Relaxed surfaces of NbAs (P-6m2)

Miller indices refer to the conventional cell with roughly a = 3.4 Å, c = 3.4 Å. A slab's termination, or an adsorbate's site, needn't be the most stable one. Unless it was free, the lattice is the bulk crystal's, which may come from another functional.

A (10-11) slab (7 As and 7 Nb atoms), relaxed in r2SCAN with the first 6 atoms held:
14
Lattice="3.4267 0 0 1.7134 4.5591 0 0 0 28.6725" pbc="T T F"
As 3.427 1.365 11.896
Nb 1.713 3.323 12.271
As 3.427 3.993 14.149
Nb 3.427 1.391 14.524
As 1.713 2.061 16.401
Nb 3.427 4.019 16.777
As 1.713 0.645 7.311
Nb 3.427 2.523 7.877
As 1.713 3.285 9.655
Nb 1.713 0.706 9.978
As 3.427 0.152 18.613
Nb 1.713 2.115 19.078
Nb 3.427 0.173 21.09
As 3.427 2.774 21.093

A (20-21) slab (12 As and 12 Nb atoms), relaxed in r2SCAN with the first 10 atoms held:
24
Lattice="3.4267 0 0 1.7134 7.5313 0 0 0 30.0087" pbc="T T F"
As 3.427 0.031 11.709
Nb 1.713 5.193 12.845
As 3.427 3.212 13.072
Nb 3.427 0.842 14.209
As 3.427 6.393 14.436
Nb 3.427 4.023 15.573
As 1.713 2.043 15.8
Nb 3.427 7.204 16.936
As 1.713 5.224 17.164
Nb 1.713 2.854 18.3
As 3.427 5.261 7.439
Nb 1.713 7.132 7.869
As 1.713 1.281 8.845
Nb 3.427 3.155 8.927
Nb 3.427 6.328 9.994
As 1.713 4.344 10.413
Nb 1.713 1.998 11.482
As 3.427 0.881 18.54
Nb 1.713 6.072 19.681
As 3.427 4.082 19.812
Nb 3.427 1.727 21.007
As 3.427 7.265 21.405
Nb 3.427 4.829 22.178
As 1.713 3.017 22.585

A (11-20) slab (9 As and 9 Nb atoms), relaxed in r2SCAN:
18
Lattice="3.461 0 0 0 5.9353 0 0 0 28.4869" pbc="T T F"
As 1.73 3.815 7.081
Nb 0 5.563 7.844
As 1.73 1.092 9.08
Nb 0 3.087 9.069
Nb 0 0.056 10.815
As 1.73 4.01 10.828
As 1.73 1.052 12.53
Nb 0 3.024 12.528
Nb 0 0.06 14.243
As 1.73 4.02 14.243
As 1.73 1.052 15.957
Nb 0 3.024 15.959
Nb 0 0.056 17.672
As 1.73 4.01 17.659
As 1.73 1.092 19.407
Nb 0 3.087 19.418
Nb 0 5.563 20.643
As 1.73 3.815 21.406

A (30-32) slab (15 As and 15 Nb atoms), relaxed in r2SCAN with the first 10 atoms held:
30
Lattice="3.4267 0 0 0 11.9596 0 0 0 26.8032" pbc="T T F"
Nb 1.713 1.532 11.684
As 0 11.498 11.684
As 1.713 7.021 12.543
Nb 0 9.014 12.543
As 0 2.543 13.402
Nb 1.713 4.537 13.402
Nb 0 0.059 14.26
As 1.713 10.026 14.26
As 0 5.548 15.119
Nb 1.713 7.541 15.119
As 1.713 9.657 7.218
Nb 0 11.479 7.841
As 0 5.408 8.189
Nb 1.713 7.328 8.426
As 1.713 1.125 8.966
Nb 0 2.993 9.243
Nb 1.713 10.442 9.852
As 0 8.427 10.005
Nb 0 5.982 10.816
As 1.713 3.992 10.872
As 1.713 1.09 15.925
Nb 0 3.098 16.017
As 0 8.601 16.754
Nb 1.713 10.596 16.864
Nb 0 6.123 17.675
As 1.713 4.088 17.85
Nb 1.713 1.571 18.355
As 0 11.625 18.741
Nb 0 9.076 19.178
As 1.713 7.232 19.396

A (31-40) slab (15 As and 15 Nb atoms), relaxed in r2SCAN with the first 12 atoms held:
30
Lattice="3.461 0 0 0 12.3552 0 0 0 26.8517" pbc="T T F"
As 1.73 11.405 11.231
Nb 0 4.277 11.505
As 1.73 2.376 12.054
Nb 0 7.603 12.328
As 1.73 5.702 12.877
Nb 0 10.93 13.152
As 1.73 9.029 13.7
Nb 0 1.901 13.975
As 1.73 0 14.523
Nb 0 5.227 14.798
As 1.73 3.326 15.346
Nb 0 8.554 15.621
As 1.73 9.633 7.735
Nb 0 11.668 7.941
As 1.73 1.194 8.365
Nb 0 3.039 8.759
Nb 0 6.826 9.106
As 1.73 4.898 9.511
Nb 0 9.93 9.924
As 1.73 8.068 10.474
Nb 0 0.972 10.585
As 1.73 6.629 16.157
Nb 0 11.977 16.462
As 1.73 10.04 16.991
Nb 0 2.877 17.266
As 1.73 0.971 17.892
Nb 0 6.127 18.08
Nb 0 8.87 18.56
As 1.73 4.256 18.698
As 1.73 7.444 19.789

A (30-31) slab (15 As and 15 Nb atoms), relaxed in r2SCAN with the first 12 atoms held:
30
Lattice="3.4267 0 0 1.7134 10.7987 0 0 0 28.5713" pbc="T T F"
As 3.427 0.576 11.67
Nb 1.713 5.84 12.146
As 3.427 3.904 12.621
Nb 1.713 9.168 13.097
As 3.427 7.232 13.572
Nb 3.427 1.697 14.048
As 3.427 10.56 14.523
Nb 3.427 5.024 14.999
As 1.713 3.089 15.475
Nb 3.427 8.352 15.95
As 1.713 6.416 16.426
Nb 1.713 0.881 16.901
As 3.427 8.503 7.668
Nb 1.713 10.421 7.874
As 1.713 1.348 8.476
Nb 3.427 3.112 8.874
Nb 3.427 6.676 9.438
As 1.713 4.839 9.699
Nb 3.427 9.918 10.123
As 1.713 8.028 10.785
Nb 1.713 2.531 11.108
As 1.713 9.752 17.365
Nb 1.713 4.242 17.869
As 3.427 2.283 18.245
Nb 1.713 7.573 18.791
As 3.427 5.625 19.439
Nb 3.427 0.076 19.707
As 3.427 8.962 20.233
Nb 3.427 3.304 20.502
As 1.713 1.566 21.151

A (30-32) slab (30 As and 30 Nb atoms), relaxed in r2SCAN with the first 24 atoms held:
60
Lattice="3.4267 0 0 0 23.9192 0 0 0 27.662" pbc="T T F"
Nb 1.713 1.532 11.684
As 0 11.498 11.684
Nb 1.713 13.492 11.684
As 0 23.458 11.684
As 1.713 7.021 12.543
Nb 0 9.014 12.543
As 1.713 18.98 12.543
Nb 0 20.974 12.543
As 0 2.543 13.402
Nb 1.713 4.537 13.402
As 0 14.503 13.402
Nb 1.713 16.496 13.402
Nb 0 0.059 14.26
As 1.713 10.026 14.26
Nb 0 12.019 14.26
As 1.713 21.985 14.26
As 0 5.548 15.119
Nb 1.713 7.541 15.119
As 0 17.508 15.119
Nb 1.713 19.501 15.119
As 1.713 1.071 15.978
Nb 0 3.064 15.978
As 1.713 13.03 15.978
Nb 0 15.024 15.978
As 1.713 21.575 7.24
Nb 0 23.401 7.838
As 0 5.219 8.069
As 0 17.316 8.189
Nb 1.713 19.235 8.438
Nb 1.713 7.045 8.691
As 1.713 1.081 8.95
As 1.713 12.951 9.042
Nb 0 2.924 9.298
Nb 0 14.874 9.26
As 0 8.634 9.836
Nb 1.713 22.368 9.865
As 0 20.363 10.006
Nb 1.713 10.517 10.061
Nb 0 6.005 10.701
Nb 0 17.922 10.822
As 1.713 3.985 10.885
As 1.713 15.939 10.858
As 0 8.584 16.762
As 0 20.533 16.784
Nb 1.713 10.581 16.859
Nb 1.713 22.534 16.887
As 1.713 16.088 17.609
Nb 0 6.093 17.675
Nb 0 18.082 17.721
As 1.713 4.062 17.827
Nb 1.713 1.565 18.395
Nb 1.713 13.615 18.533
As 0 11.579 18.71
As 0 23.563 18.743
Nb 0 9.062 19.189
Nb 0 21.015 19.212
As 1.713 7.208 19.389
As 1.713 19.115 19.603
Nb 1.713 16.563 20.034
As 0 14.716 20.259

A (21-30) slab (14 As and 14 Nb atoms), relaxed in r2SCAN with the first 12 atoms held:
28
Lattice="3.461 0 0 0 9.0662 0 0 0 29.7354" pbc="T T F"
Nb 0 3.886 11.877
As 1.73 1.943 12.251
Nb 0 7.123 12.998
As 1.73 5.181 13.372
Nb 0 1.295 14.12
As 1.73 8.419 14.494
Nb 0 4.533 15.242
As 1.73 2.59 15.615
Nb 0 7.771 16.363
As 1.73 5.828 16.737
Nb 0 1.943 17.485
As 1.73 0 17.859
As 1.73 6.622 7.444
Nb 0 8.524 7.842
As 1.73 1.211 8.561
Nb 0 3.041 8.969
Nb 0 6.502 9.618
As 1.73 4.594 10.035
Nb 0 0.695 10.65
As 1.73 7.799 11.128
Nb 0 5.165 18.609
As 1.73 3.207 18.967
Nb 0 8.503 19.744
As 1.73 6.529 20.107
Nb 0 2.541 20.834
As 1.73 0.612 21.337
Nb 0 5.221 21.565
As 1.73 3.692 22.662

A (21-31) slab (15 As and 15 Nb atoms), relaxed in r2SCAN with the first 14 atoms held:
30
Lattice="4.8704 0 0 -1.157 6.7725 0 0 0 30.6075" pbc="T T F"
Nb 1.254 1.983 11.658
As 3.689 1.549 12.547
Nb 3.713 4.172 12.725
As 1.278 3.738 13.614
Nb 1.302 6.361 13.792
As 3.738 5.927 14.681
Nb 0.048 1.777 14.859
As 2.484 1.343 15.748
Nb 2.508 3.966 15.926
As 0.073 3.532 16.815
Nb 0.097 6.155 16.993
As 2.532 5.721 17.882
Nb 3.713 1.571 18.06
As 1.278 1.138 18.949
As 0.343 5.408 7.295
Nb 2.777 5.507 8.172
As 3.979 1.396 8.608
Nb 1.542 0.645 9.097
Nb 0.113 4.378 9.656
As 2.559 3.79 10.234
Nb 2.532 6.478 10.685
As 0.105 6.147 11.51
Nb 1.286 3.773 19.137
As 3.722 3.335 19.952
Nb 3.77 5.963 20.207
As 1.306 5.519 21.099
Nb 2.52 1.464 21.268
As 0.065 0.949 22.179
Nb 0.121 3.46 22.203
As 2.595 3.697 22.966

A (22-41) slab (15 As and 15 Nb atoms), relaxed in r2SCAN with the first 12 atoms held:
30
Lattice="5.9353 0 0 2.9676 7.1309 0 0 0 26.838" pbc="T T F"
Nb 5.935 2.536 11.132
As 1.978 4.216 11.548
Nb 5.935 5.896 11.964
As 4.946 0.445 12.38
Nb 2.968 2.125 12.795
As 4.946 3.804 13.211
Nb 2.968 5.484 13.627
As 1.978 0.033 14.043
Nb 5.935 1.713 14.458
As 1.978 3.393 14.874
Nb 5.935 5.072 15.29
As 7.914 6.752 15.706
As 1.592 1.144 7.55
As 8.005 5.139 8.02
Nb 6.294 3.263 8.147
Nb 6.036 6.679 8.793
As 4.924 1.305 9.07
Nb 2.824 2.891 9.425
As 4.887 4.613 9.861
Nb 2.958 6.299 10.268
As 1.968 0.831 10.778
Nb 2.969 1.298 16.147
As 4.934 2.994 16.572
Nb 2.902 4.658 17.008
As 4.897 6.318 17.376
Nb 5.976 0.937 17.731
Nb 6.392 4.418 18.216
As 2.014 2.531 18.685
Nb 3.508 0.544 18.788
As 8.246 5.961 19.391

A (21-33) slab (15 As and 15 Nb atoms), relaxed in r2SCAN with the first 10 atoms held:
30
Lattice="4.8704 0 0 -1.2055 8.9857 0 0 0 26.1729" pbc="T T F"
As 1.278 4.745 11.411
Nb 3.713 3.765 11.545
As 0.073 7.85 12.215
Nb 2.508 6.87 12.349
As 0.073 1.97 13.019
Nb 2.508 0.99 13.153
As 3.738 5.075 13.824
Nb 1.302 4.095 13.958
As 2.532 8.18 14.628
Nb 0.097 7.2 14.762
As -0.007 7.205 7.274
Nb 2.328 6.277 7.739
As 0.076 1.308 8.093
Nb 2.438 0.26 8.405
As 3.644 4.327 8.899
Nb 1.2 3.425 9.213
Nb 0.06 6.51 9.883
As 2.493 7.536 9.86
As 2.495 1.641 10.6
Nb 0.078 0.687 10.701
As 2.535 2.298 15.387
Nb 0.11 1.292 15.605
As 1.316 5.393 16.201
Nb 3.73 4.41 16.403
Nb 2.631 7.457 17.094
As 0.177 8.449 17.199
Nb 2.436 1.782 17.81
As -0.008 2.556 18.002
Nb 1.461 4.639 18.571
As 3.77 5.717 18.76
